Relaxed point defects in CdZn4Te4Se (Imm2)

Each is one defect in a periodic cell, named by the atoms that it adds and removes. Nearby atoms may have rearranged, and its site needn't be the most stable one. Unless it was free, the lattice is the bulk crystal's, which may come from another functional.

Y in place of one Cd atom (Cd9Se10Te40YZn40, charge +1), loosely relaxed in r2SCAN+rVV10:
100
Lattice="2.1519 -10.7086 9.1458 8.6075 0 -12.1944 6.4557 10.7086 9.1458" pbc="T T T"
Se 6.454 0.001 -7.641
Te 10.763 4.229 -7.408
Cd 8.609 0.011 -6.085
Zn 8.603 -4.328 -5.906
Te 8.596 -6.467 -4.369
Te 8.612 -2.205 -4.371
Te 8.613 2.218 -4.365
Te 12.916 6.484 -4.368
Zn 10.749 -6.328 -2.869
Zn 6.462 -2.087 -2.872
Zn 10.758 -2.078 -2.863
Zn 6.467 2.083 -2.856
Zn 10.768 2.071 -2.866
Zn 10.755 6.35 -2.859
Se 2.268 0.006 -1.629
Se 6.48 -0.005 -1.578
Se 10.763 -0.002 -1.566
Te 10.758 -8.48 -1.278
Te 6.457 -4.225 -1.322
Te 10.756 -4.226 -1.32
Te 6.453 4.228 -1.318
Te 10.759 4.226 -1.327
Te 15.065 8.47 -1.273
Cd 4.403 0.007 0.036
Cd 8.622 0.006 -0.004
Cd 12.915 0.003 -0.021
Zn 8.557 -8.63 0.226
Zn 4.313 -4.355 0.19
Zn 12.91 -4.363 0.19
Zn 8.602 -4.34 0.199
Zn 8.608 4.354 0.19
Zn 12.91 4.355 0.18
Zn 12.861 8.63 0.227
Te 4.303 -6.481 1.725
Te 8.604 -6.47 1.731
Te 4.308 -2.217 1.728
Te 8.599 -2.203 1.722
Te 12.886 -2.213 1.7
Te 4.312 2.221 1.737
Te 8.604 2.216 1.719
Te 12.891 2.216 1.708
Te 8.609 6.482 1.728
Te 12.908 6.473 1.729
Zn 10.756 -6.358 3.247
Zn 6.449 -6.345 3.242
Zn 6.457 -2.077 3.243
Zn 10.744 -2.086 3.227
Zn 15.031 -2.134 3.173
Zn 6.47 2.074 3.242
Zn 10.745 2.08 3.228
Zn 15.037 2.148 3.182
Zn 6.457 6.343 3.237
Zn 10.758 6.341 3.236
Zn 2.2 -2.081 3.277
Zn 2.198 2.075 3.277
Se 6.451 0 4.535
Se 10.733 -0.001 4.518
Se 14.953 0.005 4.468
Se 2.156 -0.002 4.554
Te 6.48 -8.488 4.759
Te 2.158 -4.234 4.788
Te 6.455 -4.223 4.781
Te 10.757 -4.225 4.776
Te 6.457 4.226 4.782
Te 10.755 4.222 4.78
Te 10.779 8.487 4.751
Cd 4.318 0.005 6.105
Cd 8.594 -0.004 6.095
Cd 12.813 0 6.129
Zn 4.331 -8.562 6.228
Zn 8.635 8.577 6.226
Zn 4.308 -4.327 6.3
Zn 8.605 -4.348 6.298
Zn 4.31 4.344 6.294
Zn 8.608 4.337 6.294
Zn 12.894 4.354 6.299
Te 4.304 -6.471 7.83
Te 4.304 -2.202 7.832
Te 8.602 -2.209 7.823
Te 12.906 -2.22 7.825
Te 4.31 2.214 7.825
Te 8.61 2.206 7.822
Te 12.902 2.216 7.828
Te 8.616 6.481 7.821
Zn 6.46 -6.352 9.344
Zn 6.455 -2.078 9.332
Zn 10.746 -2.084 9.327
Zn 6.463 2.067 9.318
Zn 10.747 2.076 9.337
Zn 6.466 6.327 9.324
Se 6.459 0 10.629
Se 10.76 -0.004 10.626
Te 6.456 -4.224 10.876
Te 6.461 4.218 10.87
Cd 8.608 -0.001 12.169
Cd 12.895 0.001 12.19
Zn 8.611 4.357 12.382
Te 8.608 -2.21 13.912
Te 8.609 2.208 13.913
Y 8.611 -0.014 18.171

Y in place of one Cd atom (Cd4Se5Te20YZn20, charge +1), relaxed in HSE06:
50
Lattice="-8.6075 0 6.0972 2.1519 10.7086 3.0486 -4.3038 0 -12.1944" pbc="T T T"
Te -4.298 2.247 -10.43
Zn -6.491 2.079 -8.933
Te -6.46 4.227 -7.422
Te -2.153 8.442 -7.362
Cd -4.299 0.006 -6.083
Cd -8.53 0.005 -6.049
Zn -8.602 4.35 -5.9
Zn -4.313 4.355 -5.912
Zn -4.35 8.623 -5.874
Se -4.285 10.707 -4.6
Te -8.603 2.221 -4.361
Te -4.321 2.22 -4.381
Te -8.6 6.476 -4.364
Te -4.309 6.47 -4.371
Zn -6.454 2.083 -2.854
Zn -2.172 2.13 -2.908
Zn -10.757 6.314 -2.873
Zn -2.153 6.366 -2.867
Zn -10.72 2.077 -2.827
Zn -6.449 6.351 -2.846
Se -6.484 -0.001 -1.557
Se -2.253 0.004 -1.596
Te -10.756 4.225 -1.309
Te -6.455 4.226 -1.321
Te -2.153 4.237 -1.329
Te -6.458 8.49 -1.319
Te -2.174 8.494 -1.333
Cd -8.62 0.004 0.002
Cd -4.398 0.002 0.033
Zn -0.029 8.593 0.141
Zn -8.596 4.358 0.196
Zn -4.305 4.377 0.182
Zn -0.003 4.384 0.167
Zn -8.566 8.628 0.226
Zn -4.31 8.631 0.189
Se -8.615 10.707 1.51
Te -8.605 2.209 1.727
Te -4.286 2.229 1.706
Te -8.599 6.474 1.735
Te -4.308 6.487 1.726
Te -0.004 6.482 1.73
Zn -6.434 2.135 3.188
Zn -2.165 6.342 3.23
Zn -6.452 6.363 3.248
Se -6.346 0.006 4.488
Te -6.45 4.231 4.778
Te -6.459 8.506 4.782
Te -2.145 8.482 4.761
Zn -4.292 8.582 6.248
Y -6.447 10.692 9.046

Y in place of one Cd atom (Cd4Se5Te20YZn20, atomic moments summing to 0.5 μB), relaxed in HSE06:
50
Lattice="-8.6075 0 6.0972 2.1519 10.7086 3.0486 -4.3038 0 -12.1944" pbc="T T T"
Te -4.291 2.085 -10.487
Zn -6.432 2.061 -8.96
Se -10.522 0.002 -7.782
Te -6.472 4.22 -7.443
Te -2.147 8.596 -7.45
Cd -4.297 0.008 -6.075
Zn -8.606 4.339 -5.9
Zn -4.327 4.368 -5.934
Zn -4.279 8.644 -5.914
Se -4.28 10.705 -4.587
Te -8.617 2.213 -4.352
Te -4.327 2.24 -4.397
Te -8.61 6.465 -4.357
Te -4.313 6.483 -4.393
Cd -6.365 10.704 -2.978
Zn -6.457 2.082 -2.862
Zn -2.189 2.135 -2.888
Zn -2.168 6.342 -2.877
Zn -6.45 6.355 -2.858
Zn -10.777 2.085 -2.84
Zn -10.759 6.416 -2.81
Se -6.51 -0.001 -1.556
Se -10.77 0.006 -1.532
Te -2.187 8.474 -1.353
Te -10.763 4.246 -1.319
Te -6.46 4.225 -1.319
Te -2.141 4.237 -1.315
Te -6.475 8.481 -1.307
Cd -8.638 0.012 0.01
Cd -4.438 0.002 0.065
Zn -0.002 4.256 0.245
Zn -8.61 4.357 0.201
Zn -4.3 4.383 0.177
Zn -0.048 8.537 0.154
Zn -8.637 8.645 0.199
Zn -4.316 8.63 0.184
Se -0.286 10.689 1.345
Te -8.606 2.208 1.745
Te -4.271 2.243 1.704
Te 0.015 6.431 1.729
Te -8.61 6.487 1.731
Te -4.319 6.493 1.735
Zn -6.417 2.147 3.203
Zn -2.147 6.342 3.214
Zn -6.469 6.374 3.265
Te -6.464 4.236 4.79
Te -6.458 8.52 4.798
Te -2.128 8.468 4.758
Zn -4.271 8.566 6.262
Y -6.49 10.704 8.696

Y in place of one Cd atom (Cd4Se5Te20YZn20, charge -1), loosely relaxed in HSE06:
50
Lattice="-8.6075 0 6.0972 2.1519 10.7086 3.0486 -4.3038 0 -12.1944" pbc="T T T"
Te -4.315 2.139 -10.442
Zn -6.516 2.063 -8.99
Se -6.44 0.005 -7.651
Te -6.514 4.199 -7.439
Te -2.216 4.264 -7.423
Te -2.207 8.518 -7.398
Cd -8.54 0.004 -6.063
Cd -4.338 0.186 -6.007
Zn -4.39 4.221 -5.867
Zn -8.673 4.338 -5.934
Zn -4.382 8.64 -5.908
Te -8.642 2.228 -4.364
Te -8.65 6.458 -4.368
Te -4.37 6.462 -4.445
Te -4.115 2.264 -4.21
Zn -6.385 2.087 -2.984
Zn -10.817 6.379 -2.851
Zn -6.469 6.365 -2.876
Zn -2.223 6.426 -2.93
Zn -10.779 2.092 -2.816
Zn -0.809 2.176 -1.891
Se -6.529 0.017 -1.596
Se -10.826 0.001 -1.537
Te -6.484 4.228 -1.382
Te -2.249 4.352 -1.37
Te -2.232 8.535 -1.402
Te -6.505 8.49 -1.324
Cd -8.654 0.015 -0.022
Zn -8.627 4.403 0.117
Zn -0.098 4.253 0.159
Zn -4.358 4.365 0.174
Zn -0.137 8.506 0.163
Zn -4.329 8.645 0.168
Zn -8.654 8.653 0.194
Se -0.205 10.575 1.387
Te -8.684 2.273 1.598
Te -4.346 2.211 1.686
Te -0.025 6.39 1.705
Te -8.631 6.495 1.708
Te -4.341 6.498 1.714
Cd -2.241 10.704 3.012
Zn -6.586 2.094 3.15
Zn -2.174 6.315 3.206
Zn -6.484 6.39 3.244
Te -6.515 4.232 4.739
Te -2.18 8.466 4.714
Te -6.524 8.519 4.783
Y -8.612 0.006 5.765
Zn -4.315 8.534 6.202
Se -4.107 10.648 7.452

Y in place of one Cd atom (Cd4Se5Te20YZn20, charge -3), loosely relaxed in HSE06:
50
Lattice="-8.6075 0 6.0972 2.1519 10.7086 3.0486 -4.3038 0 -12.1944" pbc="T T T"
Te -4.341 2.135 -10.546
Zn -6.518 1.967 -9.044
Se -6.65 0.041 -7.559
Te -6.427 4.162 -7.438
Te -2.206 8.576 -7.414
Cd -4.457 0.203 -6.181
Zn -8.569 4.387 -5.911
Zn -4.333 8.762 -5.854
Zn -4.319 4.24 -5.838
Cd -9.903 0.055 -5.186
Te -8.616 6.549 -4.377
Te -4.298 6.492 -4.438
Te -4.047 2.19 -4.277
Te -8.504 2.374 -4.263
Zn -6.271 2.105 -2.951
Zn -10.79 2.147 -2.934
Zn -6.411 6.419 -2.885
Zn -2.149 6.391 -2.915
Zn -10.796 6.453 -2.85
Zn -0.966 2.007 -2
Se -10.846 0.02 -1.626
Se -6.44 0.013 -1.592
Te -10.809 4.304 -1.375
Te -6.377 4.272 -1.39
Te -2.139 4.3 -1.356
Te -2.149 8.568 -1.437
Te -6.339 8.431 -1.234
Cd -8.658 0.053 -0.15
Zn -8.584 4.433 0.017
Cd -4.381 0.089 0.104
Zn -8.604 8.635 0.11
Zn -0.069 8.663 0.127
Zn -4.255 4.307 0.205
Zn -0.004 4.345 0.209
Zn -4.192 8.614 0.212
Te -8.729 2.297 1.447
Se -0.093 10.582 1.6
Te -8.59 6.478 1.679
Te -4.231 6.465 1.742
Te 0.016 6.507 1.669
Te -4.442 2.28 1.795
Zn -2.077 6.285 3.242
Zn -6.443 6.353 3.201
Zn -7.154 1.998 3.551
Te -2.102 8.442 4.704
Te -6.521 8.538 4.667
Te -6.436 4.275 4.78
Zn -4.316 8.558 6.069
Se -3.826 10.642 7.15
Y -6.047 10.642 8.694

Y in place of one Cd atom (Cd4Se5Te20YZn20, charge -2, atomic moments summing to 0.5 μB), loosely relaxed in HSE06:
50
Lattice="-8.6075 0 6.0972 2.1519 10.7086 3.0486 -4.3038 0 -12.1944" pbc="T T T"
Te -4.358 2.163 -10.549
Zn -6.563 2.067 -9.101
Se -6.432 0.031 -7.667
Te -2.211 4.274 -7.476
Te -6.471 4.178 -7.449
Te -2.194 8.531 -7.422
Cd -4.326 0.172 -6.062
Cd -8.498 0.014 -5.979
Zn -4.347 4.225 -5.876
Zn -8.632 4.318 -5.948
Zn -4.371 8.666 -5.916
Se -8.196 10.592 -4.797
Te -4.336 6.467 -4.45
Te -8.643 6.444 -4.38
Te -8.636 2.251 -4.323
Te -4.115 2.232 -4.24
Zn -6.373 2.092 -2.979
Zn -10.87 2.104 -2.886
Zn -10.823 6.406 -2.874
Zn -6.451 6.36 -2.9
Zn -2.184 6.36 -2.928
Zn -1.088 1.97 -1.981
Se -10.819 0.005 -1.592
Se -6.491 -0.001 -1.628
Te -6.437 4.237 -1.391
Te -2.201 8.515 -1.432
Te -2.192 4.284 -1.345
Te -6.458 8.451 -1.298
Cd -8.631 0.052 -0.088
Cd -4.416 0.123 0.048
Zn -8.62 4.407 0.046
Zn -0.103 8.625 0.12
Zn -4.312 4.266 0.213
Zn -0.05 4.384 0.198
Zn -8.648 8.642 0.17
Zn -4.278 8.608 0.173
Te -8.748 2.294 1.499
Se -0.131 10.546 1.585
Te -8.615 6.477 1.677
Te -4.311 6.464 1.707
Te -0.04 6.509 1.704
Te -4.518 2.249 1.823
Zn -2.167 6.321 3.235
Zn -6.478 6.415 3.22
Zn -7.283 1.994 3.714
Te -2.167 8.48 4.703
Te -6.509 8.558 4.742
Te -6.496 4.307 4.762
Zn -4.316 8.512 6.184
Y -6.195 10.687 8.788

Bi in place of one Zn atom (BiCd5Se5Te20Zn19, charge +3), loosely relaxed in r2SCAN+rVV10:
50
Lattice="-8.6075 0 6.0972 2.1519 10.7086 3.0486 -4.3038 0 -12.1944" pbc="T T T"
Te -4.282 2.034 -10.377
Zn -6.538 2.055 -8.9
Te -6.431 4.205 -7.41
Te -2.145 8.526 -7.359
Zn -4.283 4.33 -5.879
Zn -4.331 8.63 -5.907
Zn -8.498 4.343 -5.799
Se -4.285 10.692 -4.595
Te -8.581 2.169 -4.381
Te -8.594 6.503 -4.37
Te -4.345 6.482 -4.394
Te -4.306 2.203 -4.346
Cd -6.435 10.679 -3.056
Zn -2.104 1.933 -2.971
Cd -2.144 10.7 -3.043
Zn -2.177 6.453 -2.94
Zn -10.632 2.101 -2.805
Zn -6.457 2.055 -2.85
Zn -10.651 6.389 -2.78
Zn -6.455 6.376 -2.837
Se -10.781 0.01 -1.554
Se -2.16 -0.001 -1.532
Te -2.382 4.19 -1.505
Te -10.759 4.24 -1.307
Te -6.488 4.22 -1.346
Te -6.447 8.5 -1.317
Te -2.162 8.491 -1.306
Zn -0.001 8.726 0.116
Zn -8.605 4.38 0.185
Zn -4.425 4.352 0.243
Bi -0.014 4.389 0.161
Zn -8.565 8.653 0.188
Zn -4.319 8.67 0.172
Se -4.318 10.705 1.492
Te -8.588 2.211 1.681
Te -4.285 2.199 1.706
Te -8.601 6.489 1.727
Te -4.291 6.501 1.699
Te -0.004 6.689 1.921
Cd -6.47 10.694 3.019
Cd -2.194 10.702 3.027
Zn -6.465 1.948 3.139
Zn -6.445 6.436 3.191
Zn -2.273 6.356 3.334
Te -6.228 4.192 4.638
Te -6.454 8.498 4.78
Te -2.154 8.519 4.78
Zn -4.313 8.637 6.27
Se -4.275 10.687 7.587
Cd -6.433 10.595 9.058

Bi in place of one Zn atom (BiCd5Se5Te20Zn19, charge -1), loosely relaxed in r2SCAN+rVV10:
50
Lattice="-8.6075 0 6.0972 2.1519 10.7086 3.0486 -4.3038 0 -12.1944" pbc="T T T"
Te -4.291 1.913 -10.602
Zn -6.44 2.048 -9.103
Se -10.575 0.001 -7.706
Se -6.477 0.021 -7.717
Te -6.503 4.171 -7.471
Te -2.079 8.339 -7.254
Cd -8.527 0.031 -6.059
Zn -4.358 4.374 -5.976
Zn -8.607 4.328 -5.898
Zn -4.297 8.638 -5.916
Te -4.409 2.24 -4.464
Te -8.635 6.498 -4.411
Te -4.388 6.47 -4.421
Te -8.652 2.222 -4.342
Cd -10.625 10.164 -3.284
Cd -2.211 10.68 -3.099
Zn -2.315 2.317 -2.951
Zn -10.862 2.039 -2.902
Zn -6.484 2.108 -2.872
Zn -6.511 6.349 -2.878
Zn -2.239 6.529 -2.911
Zn -10.708 6.246 -2.747
Se -6.549 0 -1.637
Te -2.196 4.428 -1.367
Te -2.142 8.565 -1.375
Te -10.739 4.103 -1.259
Te -6.475 4.237 -1.313
Te -6.479 8.487 -1.344
Se -2.256 0.785 -1.14
Cd -8.651 0.069 -0.025
Cd -4.495 0.095 -0.024
Zn -4.281 8.639 0.056
Zn -0.073 4.104 0.162
Zn -4.304 4.377 0.18
Zn -8.596 4.295 0.252
Zn -8.528 8.587 0.277
Bi 0.534 8.901 0.901
Se -8.627 10.694 1.495
Te -4.384 2.276 1.747
Te -4.311 6.518 1.692
Te -8.645 2.185 1.802
Te -8.599 6.433 1.769
Te 0.042 6.088 1.876
Zn -6.444 6.299 3.231
Zn -2.186 6.313 3.229
Zn -6.47 2.107 3.289
Te -6.264 8.504 4.658
Te -2.046 8.515 4.658
Te -6.478 4.224 4.819
Zn -4.152 8.655 6.207

Bi in place of one Zn atom (BiCd5Se5Te20Zn19, charge -3), loosely relaxed in r2SCAN+rVV10:
50
Lattice="-8.6075 0 6.0972 2.1519 10.7086 3.0486 -4.3038 0 -12.1944" pbc="T T T"
Te -4.324 2.008 -10.474
Zn -6.466 1.994 -9.004
Te -6.615 4.039 -7.311
Te -2.111 8.332 -7.335
Cd -4.42 0.059 -6.24
Zn -4.392 4.313 -5.969
Zn -4.369 8.559 -5.99
Zn -8.766 4.238 -5.853
Se -4.448 10.62 -4.644
Te -4.353 2.208 -4.437
Te -4.342 6.435 -4.411
Te -8.684 2.094 -4.282
Te -8.741 6.366 -4.277
Zn -2.142 2.615 -3.071
Cd -6.547 10.634 -3.01
Zn -6.455 2.005 -2.885
Zn -6.507 6.32 -2.91
Zn -2.187 6.387 -2.894
Zn -10.872 1.915 -2.802
Zn -11.008 6.058 -2.811
Se -2.105 0.589 -1.837
Te -2.214 8.6 -1.455
Te -6.41 4.181 -1.374
Te -2.014 4.411 -1.284
Te -6.46 8.414 -1.294
Te -10.709 4.011 -1.156
Zn 0.009 9.278 -0.228
Zn -4.208 4.274 0.1
Zn -8.501 4.279 0.208
Zn -4.276 8.54 0.196
Zn -8.612 8.526 0.253
Se -4.218 10.639 1.467
Te -4.242 2.031 1.567
Bi -0.023 5.289 1.599
Se -8.576 10.578 1.584
Te -8.483 2.176 1.711
Te -4.267 6.382 1.72
Te -8.56 6.391 1.765
Te -0.065 8.127 1.986
Cd -1.928 10.379 2.885
Cd 1.964 10.494 2.948
Cd -6.346 10.688 3.036
Zn -6.297 2.045 3.22
Zn -2.019 6.079 3.215
Zn -6.385 6.186 3.281
Te -6.42 8.451 4.7
Te -6.543 4.087 4.8
Te -2.305 8.302 4.868
Zn -4.382 8.525 6.406
Se -4.363 10.648 7.613

Bi in place of one Zn atom (BiCd5Se5Te20Zn19, charge -2, atomic moments summing to 0.7 μB), relaxed in r2SCAN+rVV10:
50
Lattice="-8.6075 0 6.0972 2.1519 10.7086 3.0486 -4.3038 0 -12.1944" pbc="T T T"
Te -4.252 2.007 -10.513
Zn -6.473 2.032 -9.091
Te -6.505 4.143 -7.459
Te -2.072 8.358 -7.277
Zn -4.348 4.338 -5.98
Zn -8.618 4.308 -5.891
Zn -4.31 8.605 -5.938
Se -4.315 10.696 -4.664
Se -8.544 10.666 -4.629
Te -8.608 2.169 -4.364
Te -4.343 2.222 -4.445
Te -4.341 6.45 -4.432
Te -8.632 6.451 -4.365
Cd -10.75 10.385 -3.179
Cd -6.428 10.686 -3.068
Cd -2.165 10.691 -3.129
Zn -2.191 2.448 -3.001
Zn -2.167 6.645 -2.971
Zn -10.782 2.034 -2.867
Zn -6.441 2.05 -2.871
Zn -6.466 6.325 -2.885
Zn -10.747 6.257 -2.771
Te -2.136 4.58 -1.399
Te -6.433 8.461 -1.355
Te -2.037 8.611 -1.361
Te -10.713 4.123 -1.261
Te -6.407 4.2 -1.336
Se -2.215 1.273 -0.965
Zn -4.21 8.604 0.04
Zn -0.038 4.163 0.157
Zn -8.538 4.281 0.211
Zn -4.228 4.289 0.187
Zn -8.516 8.562 0.253
Bi 0.064 9.213 1.353
Se -4.366 10.66 1.422
Se -8.556 10.672 1.496
Te -4.384 2.132 1.707
Te -8.588 2.155 1.73
Te -8.521 6.412 1.741
Te -4.239 6.464 1.673
Te 0.052 6.17 1.815
Cd -2.178 10.53 2.883
Cd -6.431 10.588 3.097
Zn -2.122 6.292 3.242
Zn -6.345 6.361 3.242
Zn -6.441 2.069 3.28
Te -6.452 4.205 4.785
Te -6.503 8.413 4.795
Te -2.163 8.428 4.79
Zn -4.348 8.599 6.224

Bi in place of one Zn atom (BiCd5Se5Te20Zn19, charge +2, atomic moments summing to 0.6 μB), loosely relaxed in r2SCAN+rVV10:
50
Lattice="-8.6075 0 6.0972 2.1519 10.7086 3.0486 -4.3038 0 -12.1944" pbc="T T T"
Te -4.293 2.213 -10.408
Zn -6.478 2.063 -8.956
Te -6.457 4.193 -7.391
Te -2.159 8.498 -7.415
Cd -4.325 0.116 -6.195
Cd -8.605 0.011 -6.093
Cd -12.787 0.021 -6.021
Zn -8.597 4.318 -5.882
Zn -4.294 4.333 -5.916
Zn -4.296 8.625 -5.912
Se -4.34 10.699 -4.632
Te -8.601 2.192 -4.36
Te -4.299 2.207 -4.368
Te -8.586 6.459 -4.377
Te -4.318 6.47 -4.392
Zn -2.132 6.272 -2.969
Zn -6.45 2.098 -2.877
Zn -2.14 2.193 -2.921
Zn -10.723 2.088 -2.85
Zn -10.642 6.345 -2.781
Zn -6.447 6.345 -2.849
Se -6.439 0.016 -1.583
Te -2.378 8.496 -1.512
Se -2.138 0.289 -1.349
Te -10.737 4.206 -1.287
Te -6.445 4.223 -1.329
Te -2.156 4.264 -1.314
Te -6.484 8.494 -1.344
Cd -8.604 0.095 -0.066
Cd -4.412 0.049 0.09
Zn 0.012 4.236 0.122
Zn -8.578 4.332 0.191
Zn -4.321 4.36 0.183
Zn -4.407 8.649 0.217
Zn -8.613 8.656 0.162
Bi -0.031 8.653 0.238
Se -8.604 10.707 1.483
Te -8.583 2.207 1.738
Te -8.585 6.488 1.69
Te -4.287 6.488 1.712
Te -4.307 2.257 1.751
Te 0.022 6.216 1.883
Zn -6.445 2.066 3.246
Zn -6.458 6.25 3.178
Zn -2.229 6.323 3.311
Te -6.251 8.479 4.637
Te -6.432 4.203 4.786
Te -2.12 8.492 4.759
Zn -4.202 8.616 6.341
Se -4.286 10.7 7.58

Bi in place of one Zn atom (BiCd10Se10Te40Zn39, charge +1), relaxed in r2SCAN+rVV10:
100
Lattice="2.1519 -10.7086 9.1458 8.6075 0 -12.1944 6.4557 10.7086 9.1458" pbc="T T T"
Se 6.444 -0.036 -7.637
Te 10.761 4.215 -7.398
Cd 8.603 -0.005 -6.09
Zn 8.574 -4.28 -5.967
Te 8.591 -2.214 -4.362
Te 8.608 2.207 -4.375
Te 12.921 6.471 -4.356
Bi 10.743 -6.321 -2.862
Zn 6.434 -2.084 -2.862
Zn 10.747 -1.99 -2.894
Zn 6.453 2.057 -2.872
Zn 10.768 2.126 -2.881
Zn 10.76 6.368 -2.86
Se 2.176 -0.026 -1.576
Se 6.451 -0.009 -1.568
Se 10.736 0.058 -1.586
Te 6.433 -4.223 -1.307
Te 6.505 4.215 -1.338
Te 10.767 4.249 -1.326
Te 15.063 8.463 -1.315
Te 10.766 -8.749 -1.173
Te 10.762 -3.927 -1.071
Cd 4.317 -0.017 -0.003
Cd 8.597 0.017 -0.016
Cd 12.887 -0.037 -0.047
Zn 12.89 8.636 0.149
Zn 4.282 -4.355 0.218
Zn 12.918 4.347 0.178
Zn 8.633 4.359 0.199
Zn 8.527 -8.658 0.251
Zn 8.514 -4.312 0.283
Zn 13.005 -4.329 0.284
Te 4.299 -6.492 1.73
Te 8.602 -6.481 1.736
Te 4.295 -2.211 1.733
Te 4.317 2.191 1.728
Te 8.594 2.216 1.718
Te 12.86 2.178 1.667
Te 8.602 6.49 1.723
Te 12.879 6.493 1.691
Te 8.575 -2.154 1.758
Te 12.943 -2.179 1.776
Cd 10.734 10.649 3.028
Zn 15.016 1.971 3.124
Zn 6.441 -6.361 3.242
Zn 2.149 -2.083 3.236
Zn 10.752 -2.08 3.234
Zn 6.433 -2.037 3.246
Zn 6.468 2.076 3.246
Zn 10.737 2.065 3.216
Zn 10.75 6.351 3.234
Zn 10.753 -6.361 3.255
Zn 15.089 -2.083 3.269
Zn 2.239 2.047 3.311
Zn 6.466 6.354 3.251
Se 10.743 0.001 4.527
Se 2.17 -0.035 4.581
Se 6.439 0.016 4.56
Se 15.053 0.001 4.55
Te 14.765 4.198 4.573
Te 6.493 -8.535 4.716
Te 6.483 -4.211 4.744
Te 2.151 -4.236 4.774
Te 10.76 -4.225 4.77
Te 6.437 4.226 4.775
Te 10.691 4.217 4.759
Te 10.753 8.472 4.778
Cd 4.316 -0.004 6.137
Cd 8.602 -0.001 6.092
Cd 12.877 0.004 6.084
Zn 4.336 -8.743 6.176
Zn 4.333 -4.294 6.231
Zn 8.61 -4.35 6.294
Zn 4.309 4.342 6.307
Zn 8.57 4.347 6.302
Zn 12.781 4.35 6.33
Zn 8.606 8.598 6.277
Te 4.575 -6.524 7.637
Te 4.305 -2.224 7.84
Te 8.599 -2.212 7.813
Te 12.893 -2.2 7.806
Te 4.319 2.214 7.835
Te 8.606 2.203 7.819
Te 12.892 2.203 7.831
Te 8.604 6.471 7.834
Cd 6.473 10.599 9.08
Zn 6.465 -2.076 9.33
Zn 10.746 -2.083 9.314
Zn 6.475 2.063 9.332
Zn 10.734 2.065 9.339
Zn 6.464 6.328 9.348
Zn 6.569 -6.364 9.381
Se 6.452 -0.012 10.631
Se 10.745 -0.013 10.624
Te 6.47 -4.222 10.879
Te 6.466 4.204 10.877
Cd 8.602 -0.026 12.182
Zn 8.607 4.341 12.389
Te 8.607 -2.216 13.927
Te 8.602 2.188 13.905

Bi in place of one Zn atom (BiCd10Se10Te40Zn39, atomic moments summing to 0.6 μB), relaxed in r2SCAN+rVV10:
100
Lattice="2.1519 -10.7086 9.1458 8.6075 0 -12.1944 6.4557 10.7086 9.1458" pbc="T T T"
Se 6.475 -0.008 -7.677
Te 10.767 4.196 -7.39
Cd 8.605 -0.014 -6.092
Zn 8.542 -4.328 -5.971
Te 8.608 -2.237 -4.364
Te 8.608 2.212 -4.384
Te 12.924 6.474 -4.356
Bi 10.745 -5.664 -3.337
Cd 10.794 -10.615 -2.985
Zn 6.453 -2.083 -2.87
Zn 6.47 2.063 -2.855
Zn 10.763 2.144 -2.889
Zn 10.758 6.386 -2.867
Zn 10.751 -2.001 -2.85
Se 6.458 -0.011 -1.559
Se 10.746 0.088 -1.591
Se 2.158 -0.04 -1.55
Te 10.783 -8.382 -1.327
Te 6.441 -4.221 -1.303
Te 6.524 4.22 -1.319
Te 10.782 4.265 -1.333
Te 15.073 8.516 -1.341
Te 10.775 -3.857 -0.969
Cd 12.89 -0.052 -0.054
Cd 4.312 -0.002 0
Cd 8.618 0.019 -0.015
Zn 12.899 8.666 0.116
Zn 8.67 -8.644 0.162
Zn 4.29 -4.351 0.225
Zn 12.926 4.348 0.182
Zn 8.659 4.364 0.202
Zn 8.518 -4.317 0.303
Zn 13.014 -4.332 0.332
Te 12.862 2.162 1.648
Te 4.308 -6.492 1.738
Te 8.604 -6.494 1.732
Te 4.294 -2.203 1.742
Te 8.597 2.221 1.722
Te 8.605 6.497 1.725
Te 12.865 6.521 1.656
Te 12.97 -2.156 1.803
Te 8.568 -2.138 1.773
Te 4.307 2.18 1.76
Cd 10.784 10.657 3.001
Zn 15.017 1.947 3.122
Zn 6.459 -6.368 3.246
Zn 10.752 -6.351 3.24
Zn 2.134 -2.088 3.247
Zn 10.758 -2.062 3.235
Zn 2.113 2.043 3.235
Zn 10.748 2.072 3.213
Zn 6.464 6.366 3.25
Zn 10.761 6.36 3.233
Zn 15.111 -2.058 3.302
Zn 6.433 -2.015 3.26
Zn 6.464 2.077 3.25
Se 10.751 0.016 4.534
Te 14.677 4.156 4.537
Se 2.158 -0.021 4.563
Se 6.439 0.029 4.586
Se 15.101 0.01 4.582
Te 6.51 -8.549 4.717
Te 6.501 -4.205 4.733
Te 2.156 -4.245 4.795
Te 10.76 -4.217 4.768
Te 6.437 4.234 4.776
Te 10.686 4.225 4.762
Te 10.76 8.486 4.776
Cd 4.286 -0.017 6.139
Cd 8.611 0.001 6.104
Cd 12.905 0.04 6.068
Zn 4.352 -8.78 6.183
Zn 4.367 -4.368 6.24
Zn 8.613 -4.358 6.295
Zn 4.306 4.337 6.31
Zn 8.569 4.346 6.305
Zn 12.775 4.337 6.347
Zn 8.614 8.603 6.29
Te 4.667 -6.582 7.621
Te 4.292 -2.254 7.835
Te 8.596 -2.216 7.82
Te 12.889 -2.173 7.787
Te 4.327 2.208 7.84
Te 8.621 2.205 7.835
Te 12.924 2.203 7.847
Te 8.61 6.47 7.839
Zn 6.446 -2.086 9.32
Zn 10.75 -2.076 9.313
Zn 6.478 2.066 9.343
Zn 10.778 2.069 9.339
Zn 6.585 -6.387 9.417
Zn 6.46 6.363 9.356
Se 6.462 -0.019 10.632
Se 10.758 -0.011 10.631
Te 6.463 -4.226 10.887
Te 6.476 4.223 10.878
Cd 8.614 -0.02 12.189
Zn 8.615 4.344 12.396
Te 8.616 -2.211 13.936
Te 8.614 2.189 13.914
